Relaxed structures: amorphous Zr40Y25Sr23Hf12 oxide

A learned potential made each cell by melting and quenching, and DFT then relaxed it at 0 K.

A cell of the glass, with its volume free (Hf4O62Sr9Y10Zr15), relaxed in r2SCAN+rVV10:
100
Lattice="11.3074 0 0 0 11.3074 0 0 0 11.3074" pbc="T T T"
O 9.23 9.92 0.046
O 4.285 1.576 0.132
Y 9.764 7.753 0.191
Y 3.775 10.584 0.21
O 6.345 3.659 0.319
Zr 1.905 7.545 0.325
Y 4.299 4.563 0.353
O 1.939 0.102 1.048
Zr 6.226 1.601 1.007
O 0.425 8.74 1.085
O 5.785 10.878 1.105
O 8.196 1.128 1.187
O 11.056 4.318 1.174
O 3.452 8.694 1.283
Y 7.463 5.429 1.538
O 5.383 6.253 1.483
Y 10.282 2.227 1.77
O 2.194 6.354 1.976
O 8.696 7.269 2.061
Sr 7.879 10.052 2.077
Y 3.034 1.616 2.203
O 8.633 3.687 2.259
O 3.391 3.89 2.26
Zr 1.321 4.533 2.274
O 10.479 0.076 2.582
O 5.288 2.157 2.695
Y 1.156 10.088 2.689
O 1.118 2.469 2.755
Y 4.033 7.33 2.966
O 3.009 11.203 3.54
O 6.602 4.659 3.612
Hf 4.73 3.844 3.832
O 10.137 2.398 4.125
Zr 8.278 3.386 4.153
O 0.767 4.741 4.162
O 11.019 9.455 4.187
O 7.961 1.234 4.331
O 8.408 9.819 4.322
Hf 9.852 0.071 4.45
O 4.133 5.672 4.359
O 5.155 8.542 4.443
Sr 9.645 7.409 4.46
O 2.331 8.699 4.467
Zr 0.741 2.691 4.842
O 5.563 11.263 4.946
Zr 3.822 10.15 5.005
O 3.023 2.947 5.058
O 0.476 0.682 5.211
O 8.903 4.986 5.245
O 5.678 3.079 5.521
Y 6.764 9.415 5.594
Sr 2.086 6.029 5.726
Zr 6.676 1.296 5.911
Sr 6.295 5.842 5.881
Zr 0.765 9.423 5.899
O 0.19 7.545 6.328
O 10.16 10.396 6.349
O 8.178 2.634 6.542
O 2.48 10.568 6.483
O 11.248 3.297 6.611
O 7.971 7.984 6.741
Zr 3.975 2.964 6.901
O 4.197 4.946 6.947
Hf 9.409 4.014 7.09
O 7.493 11.01 7.059
O 4.869 9.933 7.153
Sr 0.369 0.954 7.675
O 5.344 1.516 7.691
O 2.96 7.756 7.731
O 7.877 5.32 7.787
O 2.371 2.432 7.944
Zr 9.15 9.663 7.898
O 0.791 9.659 8.059
Hf 3.039 9.724 8.321
O 1.688 5.533 8.359
Zr 3.65 5.992 8.625
Y 0.648 7.481 8.562
Zr 6.073 10.867 8.63
O 5.666 6.796 8.732
Zr 7.688 7.054 8.711
O 9.818 11.207 8.924
O 9.451 3.522 8.982
O 9.716 7.97 8.965
O 7.342 9.327 9.086
Sr 6.931 3.383 9.217
O 4.344 3.813 9.382
O 2.569 0.208 9.494
O 4.677 9.853 9.693
Zr 3.091 2.208 9.868
O 6.959 0.973 10.001
Sr 0.134 4.208 10.117
O 2.17 8.828 10.074
Zr 8.879 0.461 10.649
O 3.495 6.356 10.635
Sr 0.467 10.598 10.634
O 7.851 6.627 10.728
O 0.282 6.675 10.655
O 10.543 1.502 11.004
Sr 5.559 7.895 10.963
O 2.195 3.353 11.166

A cell of the glass, with its volume free (Hf5O63Sr8Y10Zr15), relaxed in r2SCAN+rVV10:
101
Lattice="11.1814 0 0 0 11.1814 0 0 0 11.1814" pbc="T T T"
O 9.13 2.488 0.024
O 0.726 1.381 0.315
Zr 0.062 7.447 0.734
Sr 9.808 0.008 0.92
O 5.921 1.485 0.978
Zr 7.292 8.37 1.031
Y 1.637 3.355 1.128
O 2.174 7.568 1.062
Hf 7.634 2.68 1.333
O 9.09 7.27 1.378
Zr 3.977 8.697 1.351
O 5.477 7.278 1.464
O 2.86 10.445 1.647
O 3.174 5.031 1.898
O 0.526 5.394 2.091
O 5.686 9.903 2.067
O 8.791 4 2.334
O 8.659 9.692 2.29
Y 4.383 0.717 2.385
O 8.376 1.233 2.727
O 6.038 3.677 2.688
O 0.036 2.534 2.829
O 3.126 2.549 2.801
Sr 7.253 5.731 2.767
O 0.274 8.218 2.763
Zr 2.121 6.586 2.981
O 0.06 10.976 3.131
O 3.206 8.394 3.34
Hf 4.265 4.116 3.354
Hf 10.538 4.369 3.423
O 7.344 8.039 3.436
Zr 9.478 8.093 3.379
Zr 1.79 9.957 3.522
Zr 7.163 10.583 3.494
O 5.871 0.915 3.959
O 9.411 6.052 3.957
Zr 10.182 1.17 4.061
O 3.081 0.174 4.168
O 3.822 5.93 4.184
Sr 7.286 2.756 4.602
Y 2.26 2.117 4.847
O 1.059 4.05 4.806
O 1.244 6.701 4.761
Sr 5.315 7.752 4.878
O 9.601 3.191 4.952
O 8.751 11.023 4.958
O 6.721 5.041 5.317
O 6.43 9.866 5.263
O 4.068 3.517 5.353
O 9.557 8.228 5.44
O 1.4 9.729 5.5
O 0.295 1.312 5.715
Y 2.562 5.355 5.942
Y 8.653 6.078 6.047
Sr 5.099 0.497 6.268
O 7.194 7.661 6.423
Y 0.399 7.986 6.424
Zr 8.138 9.533 6.396
Y 10.962 3.469 6.675
O 2.811 1.196 6.825
O 6.88 2.543 6.982
O 10.574 5.617 7.03
Zr 5.883 4.42 7.141
Hf 1.228 11.086 7.072
O 2.252 7.059 7.237
O 10.485 10.121 7.289
O 1.76 4.072 7.534
O 4.947 6.266 7.635
O 7.236 10.932 7.631
O 7.469 5.391 8.014
O 5.296 8.859 8.198
O 2.213 9.703 8.243
Zr 8.131 1.438 8.284
O 9.62 2.889 8.347
Hf 6.651 7.31 8.393
O 8.32 8.594 8.396
O 4.801 3.529 8.649
O 11.155 7.864 8.597
Zr 3.397 8.053 8.588
O 0.961 1.126 8.714
Y 2.712 2.576 8.773
Y 0.914 5.798 8.923
Zr 10.003 9.382 9.129
O 9.604 0.312 9.491
O 4.208 0.818 9.63
O 6.873 1.378 9.698
Y 5.867 10.469 9.671
O 2.801 6.602 9.771
Zr 10.797 2.098 9.995
O 0.875 3.699 10.072
Sr 8.62 5.058 10.229
O 6.937 7.043 10.382
Zr 5.276 2.449 10.455
O 4.098 9.118 10.542
Sr 2.089 10.749 10.529
O 10.762 6.095 10.624
O 7.524 9.805 10.936
O 3.446 3.106 11.003
Sr 4.56 5.587 11.049
O 10.967 9.252 11.007
O 6.614 3.935 11.167

A cell of the glass, with its volume free (Hf5O61Sr9Y8Zr15), relaxed in r2SCAN+rVV10:
98
Lattice="11.1038 0 0 0 11.1038 0 0 0 11.1038" pbc="T T T"
Zr 10.257 0.723 0.045
Zr 7.358 9.918 0.006
O 3.622 0.439 0.106
O 8.158 5.124 0.1
O 0.462 2.433 0.213
O 5.703 6.376 0.234
Y 1.367 6.452 0.178
O 4.714 3.875 0.343
Zr 4.539 7.997 0.472
Sr 2.739 2.585 0.793
O 6.428 0.348 0.993
O 9.087 2.097 1.134
Hf 7.608 6.792 1.07
O 9.099 10.239 1.078
O 1.095 8.364 1.276
O 0.548 10.956 1.274
Zr 10.323 3.719 1.417
O 3.387 6.539 1.537
O 6.558 8.607 1.608
O 3.621 9.346 1.734
Zr 4.88 5.075 1.832
Zr 4.561 0.002 1.869
O 0.464 5.472 2.136
O 9.248 7.532 2.053
Hf 10.593 9.292 2.128
O 6.072 3.284 2.482
O 3.27 1.261 2.697
O 0.437 2.924 2.829
O 3.361 4.107 2.795
O 6.691 5.938 2.778
O 9.039 4.552 2.866
Sr 8.078 0.628 3.014
Y 2.477 7.96 3.309
Zr 10.114 6.335 3.572
O 10.219 10.583 3.585
O 5.456 0.376 3.724
O 0.122 7.988 3.741
Zr 1.562 4.391 3.756
Hf 7.279 4.068 3.887
O 4.588 7.59 3.936
Y 4.52 2.516 4.038
Y 6.645 8.028 3.983
Sr 1.227 0.756 4.062
O 2.283 6.111 4.654
O 7.15 2.197 4.785
O 8.734 7.182 4.81
O 2.325 9.544 4.797
O 7.391 9.94 4.931
O 2.336 2.979 4.979
O 5.572 4.407 4.976
O 10.946 4.958 4.981
Sr 9.849 9.318 5.498
Y 4.324 6.15 5.58
Zr 6.05 0.143 5.66
O 8.22 4.537 5.704
O 6.335 7.09 6.037
O 4.664 1.914 6.236
O 2.164 0.642 6.429
O 10.225 1.716 6.393
Zr 10.026 3.684 6.498
Zr 8.126 6.373 6.656
Hf 2.819 9.499 6.72
O 4.817 10.109 6.78
Zr 2.838 2.712 6.921
Y 6.469 3.2 6.993
O 3.596 4.574 7.139
Sr 1.331 6.205 7.064
O 3.52 7.629 7.087
O 0.757 8.696 7.245
O 6.963 0.862 7.322
O 0.802 3.736 7.453
O 9.896 10.526 7.588
O 9.867 5.485 7.69
O 8.831 7.977 7.736
O 8.543 3.092 7.895
Zr 8.84 1.085 8.021
Y 0.841 0.443 8.063
Sr 5.793 8.228 8.091
O 7.199 5.811 8.415
Zr 10.456 8.797 8.655
O 2.57 10.263 8.679
O 2.265 2.108 8.872
O 5.607 2.877 8.919
Sr 4.616 0.586 8.971
O 10.495 1.713 9.237
Sr 4.521 4.981 9.393
Hf 0.718 3.443 9.502
Zr 9.062 5.999 9.567
O 10.89 7.154 9.744
O 8.297 0.258 9.914
O 0.067 10.25 9.913
O 2.135 4.701 10.127
O 5.581 9.356 10.225
O 3.006 7.859 10.343
O 10.541 4.685 10.54
O 8.204 7.843 10.49
Y 2.073 9.92 10.924
Sr 6.891 2.765 11.067

A cell of the glass, with its volume free (Hf4O62Sr9Y10Zr15), relaxed in r2SCAN+rVV10:
100
Lattice="11.2502 0 0 0 11.2502 0 0 0 11.2502" pbc="T T T"
O 9.491 10.693 0.143
Y 8.666 3.897 0.151
O 1.997 7.008 0.261
O 3.959 4.115 0.357
Zr 10.613 1.099 0.605
O 6.735 10.271 0.608
O 10.04 5.702 0.76
O 1.345 4.596 0.886
O 1.23 1.766 0.99
Y 6.109 8.185 1.146
O 6.785 4.033 1.248
Zr 3.029 5.689 1.547
O 4.993 6.256 1.473
O 8.448 7.707 1.476
O 4.467 1.053 1.649
Sr 1.955 9.157 1.595
Zr 6.101 2.113 1.783
O 10.04 2.827 1.796
O 4.337 9.319 2.193
O 7.762 1.141 2.335
Sr 8.486 9.988 2.303
O 10.927 8.704 2.499
O 10.479 0.28 2.749
Y 0.982 3.181 2.667
Y 10.219 6.669 2.73
O 2.811 4.462 3.128
O 2.61 7.154 3.091
Sr 6.468 5.222 3.416
Zr 9.28 1.792 3.536
O 6.422 7.848 3.48
Sr 3.847 0.435 3.844
O 5.853 2.562 3.885
Zr 4.54 8.197 3.85
O 1.806 10.18 4.01
O 2.043 1.879 4.101
O 0.267 5.276 4.073
Hf 11.128 9.774 4.096
O 8.847 5.97 4.167
O 8.321 3.514 4.256
O 10.859 2.738 4.567
Zr 2.3 5.731 4.657
O 9.144 9.847 4.78
O 4.325 6.389 4.883
O 4.598 9.68 5.203
Hf 9.85 4.536 5.341
O 0.199 8.246 5.325
O 8.557 1.116 5.385
Hf 6.986 2.539 5.612
Sr 8.03 7.689 5.613
Zr 1.28 2.394 5.799
O 2.563 4.018 5.982
Sr 2.383 9.127 6.183
O 6.148 0.959 6.594
O 1.957 6.482 6.564
Zr 8.512 10.67 6.641
O 8.689 3.474 6.831
O 0.117 3.899 6.817
O 6.192 3.924 6.815
O 9.538 6.001 6.811
O 6.979 9.453 6.913
Zr 5.157 10.454 7.129
Sr 4.623 5.689 7.162
O 3.333 0.016 7.286
O 0.896 1.119 7.29
Y 11.143 7.489 7.342
O 9.753 9.201 7.37
O 6.867 6.595 7.571
Zr 1.677 4.722 7.867
O 4.316 8.639 7.858
Zr 7.904 4.974 8.008
O 1.203 9.348 8.328
Sr 10.275 2.26 8.437
O 8.801 0.2 8.529
Sr 5.24 2.261 8.66
O 3.226 3.818 8.673
Zr 1.984 0.003 8.891
O 1.311 6.439 8.936
Y 6.234 8.227 9.033
O 5.93 10.783 9.133
Y 10.32 9.834 9.431
O 4.494 6.275 9.53
O 0.624 4.001 9.625
O 6.778 4.121 9.598
Y 2.954 8.034 9.625
O 9.145 5.379 9.66
O 0.265 0.564 9.937
O 3.356 1.194 9.867
O 8.237 8.887 9.854
O 10.716 7.738 10.191
Zr 7.663 0.094 10.396
O 9.152 1.961 10.643
O 2.53 10.029 10.554
Y 2.353 2.951 10.708
Zr 0.438 5.815 10.694
O 6.889 6.733 10.739
O 4.826 8.675 10.697
Zr 5.513 5.187 10.823
Hf 8.861 7.211 10.845
O 6.351 1.539 10.956
Y 4.579 10.905 11.144

A cell of the glass, with its volume free (Hf4O64Sr9Y10Zr16), relaxed in r2SCAN+rVV10:
103
Lattice="11.3967 0 0 0 11.3967 0 0 0 11.3967" pbc="T T T"
O 11.23 0.672 0.014
Sr 1.527 2.661 0.029
Sr 7.703 3.022 0.147
O 5.066 2.747 0.193
Sr 8.885 6.496 0.222
O 5.749 9.853 0.485
O 2.925 10.913 0.718
Sr 1.722 6.965 0.777
Y 8.145 10.078 0.793
O 4.314 6.733 0.869
Zr 0.751 10.309 0.932
O 10.249 9.667 1.198
O 8.439 0.966 1.336
O 7.333 7.941 1.429
O 10.87 6.272 1.57
O 11.011 3.182 1.701
Hf 10.37 1.33 1.851
O 5.288 4.654 1.92
O 8.465 4.842 2.039
Zr 4.432 10.478 1.956
O 2.771 2.463 2.186
O 1.411 8.906 2.195
O 5.512 0.717 2.387
O 0.484 0.275 2.594
Zr 4.674 2.734 2.59
Zr 10.303 4.798 2.748
O 4.793 8.509 2.807
Hf 4.512 6.307 2.906
O 7.878 10.27 3.048
O 6.721 2.82 3.187
O 2.612 6.587 3.242
Sr 10.655 8.352 3.228
Zr 7.47 0.953 3.319
Hf 7 8.427 3.426
O 9.429 1.68 3.706
O 3.329 10.719 3.66
Y 2.014 1.212 3.884
Y 7.215 4.676 4.046
Y 2.618 8.684 4.08
O 4.282 4.551 4.166
O 6.126 6.626 4.153
O 11.084 6.174 4.256
O 4.125 1.961 4.523
O 8.596 7.71 4.481
O 9.279 4.389 4.629
O 0.686 2.825 4.835
Sr 1.691 5.108 5.007
O 6.309 9.394 5.02
O 0.749 9.103 5.168
O 7.07 0.793 5.252
O 10.627 0.256 5.612
Zr 10.324 2.314 5.607
Sr 8.601 10.24 5.775
Sr 4.702 11.117 5.785
Zr 4.468 3.418 5.886
Zr 9.847 6.093 5.856
O 3.749 8.047 5.879
O 2.16 0.378 5.995
O 6.332 4.02 6.22
Y 6.231 7.688 6.329
Zr 0.691 10.557 6.462
O 11.028 4.832 6.817
O 2.883 4.153 6.852
O 7.953 6.253 6.936
O 8.94 3.117 6.978
Y 7.149 1.978 7.131
O 10.432 7.578 7.28
O 4.794 1.909 7.351
O 7.804 8.845 7.531
O 10.967 1.873 7.68
Sr 1.911 2.072 7.666
O 5.242 9.508 7.715
O 8.003 0.118 7.826
O 5.026 6.564 7.874
Zr 3.679 8.151 7.88
O 2.209 9.739 8.054
O 10.982 10.243 8.221
Y 6.568 5.009 8.482
O 1.913 7.109 8.543
Zr 8.859 7.414 8.543
Zr 10.232 3.763 8.56
Y 2.457 5.059 8.851
Zr 0.453 8.526 8.936
Hf 6.93 10.182 8.897
O 6.778 2.867 9.166
O 0.765 3.812 9.249
Y 9.933 0.551 9.348
O 4.462 4.154 9.313
O 8.837 5.392 9.251
O 5.433 0.088 9.57
Zr 4.897 2.048 9.556
O 2.951 1.376 9.715
O 9.546 2.602 10.028
O 10.307 7.769 9.962
O 7.355 8.303 9.991
O 4.215 8.463 9.996
Y 3.338 10.546 9.981
O 8.317 10.841 10.24
O 1.303 9.243 10.639
O 6.283 5.807 10.661
O 2.627 4.939 11.096
Zr 5.718 7.895 11.229
Zr 4.622 4.803 11.338

A cell of the glass, with its volume free (Hf5O63Sr8Y10Zr15), relaxed in r2SCAN+rVV10:
101
Lattice="11.2192 0 0 0 11.2192 0 0 0 11.2192" pbc="T T T"
O 9.484 4.374 0.073
Zr 5.067 4.747 0.288
O 1.068 2.821 0.379
O 10.091 7.108 0.369
O 8.888 9.952 0.507
O 2.857 0.167 0.655
O 6.324 6.447 0.73
Zr 4.922 10.806 0.722
Zr 10.391 2.62 0.835
Sr 0.04 10.423 1.036
Zr 4.766 7.865 1.123
O 6.382 9.299 1.152
Zr 2.059 5.84 1.259
Y 2.91 2.219 1.409
Zr 6.856 2.156 1.536
O 1.259 7.753 1.499
O 3.438 4.357 1.739
Y 8.058 5.122 1.712
O 5.011 1.307 1.919
O 8.647 2.993 2.215
O 6.056 4.13 2.213
O 0.381 5.182 2.182
O 8.282 7.542 2.216
O 4.08 9.528 2.268
Hf 10.398 7.224 2.369
O 10.866 1.299 2.497
O 3.723 6.821 2.595
Zr 7.948 9.69 2.583
O 7.627 0.585 2.682
O 10.043 9.202 2.899
Y 2.394 8.492 3.308
O 9.46 5.633 3.393
O 2.577 1.781 3.552
Y 4.43 4.899 3.837
O 6.595 9.493 3.947
O 1.175 10.224 3.923
O 0.435 7.337 4.1
Sr 5.172 0.571 4.237
Zr 0.933 1.014 4.156
Y 8.982 1.806 4.196
Zr 0.243 4.8 4.173
O 2.179 4.898 4.614
O 11.082 2.843 4.741
O 4.968 3.173 4.976
Zr 10.636 9.137 4.952
O 9.64 10.933 5.117
O 8.433 3.712 5.3
Y 8.303 5.914 5.329
O 5.739 6.183 5.305
O 7.161 1.169 5.45
O 3.154 8.326 5.357
Y 5.503 8.48 5.495
O 9.213 7.9 5.594
O 10.544 5.365 5.91
O 1.694 0.642 6.061
O 4.547 10.461 6.185
Sr 2.874 2.888 6.264
Y 6.612 3.034 6.428
Zr 2.567 10.024 6.399
Sr 1.456 6.65 6.539
O 0.637 9.141 6.567
O 7.129 9.445 6.796
Zr 8.127 11.19 6.785
O 9.436 1.721 6.879
Hf 10.192 3.561 6.887
O 7.198 5.19 7.317
O 0.763 3.225 7.49
O 3.304 5.277 7.5
Hf 5.185 5.838 7.557
O 5.117 7.74 7.673
O 4.783 2.672 7.823
Sr 9.21 8.228 7.995
Sr 0.1 0.698 8.106
O 3.041 9.673 8.308
O 6.86 0.423 8.424
Y 5.499 9.788 8.438
O 9.346 10.605 8.41
O 7.357 2.829 8.578
O 9.717 4.42 8.645
O 0.057 6.983 8.64
O 2.203 1.362 8.996
Sr 2.287 3.703 9.35
Zr 5.669 2.025 9.426
Zr 7.727 4.601 9.367
O 5.645 5.185 9.457
O 8.498 6.52 9.62
O 7.28 9.295 9.675
Sr 2.038 7.859 9.817
O 4.715 0.183 9.899
Hf 2.636 10.979 9.888
Hf 10.505 5.828 10.036
O 0.909 10.06 10.081
Zr 8.298 11.062 10.106
O 1.215 5.543 10.669
O 9.793 1.223 10.809
O 4.283 2.964 10.794
O 4.129 9.084 10.844
O 6.9 3.62 11.111
O 6.765 0.865 11.184
O 3.725 6.365 11.2
Y 7.951 7.945 11.207
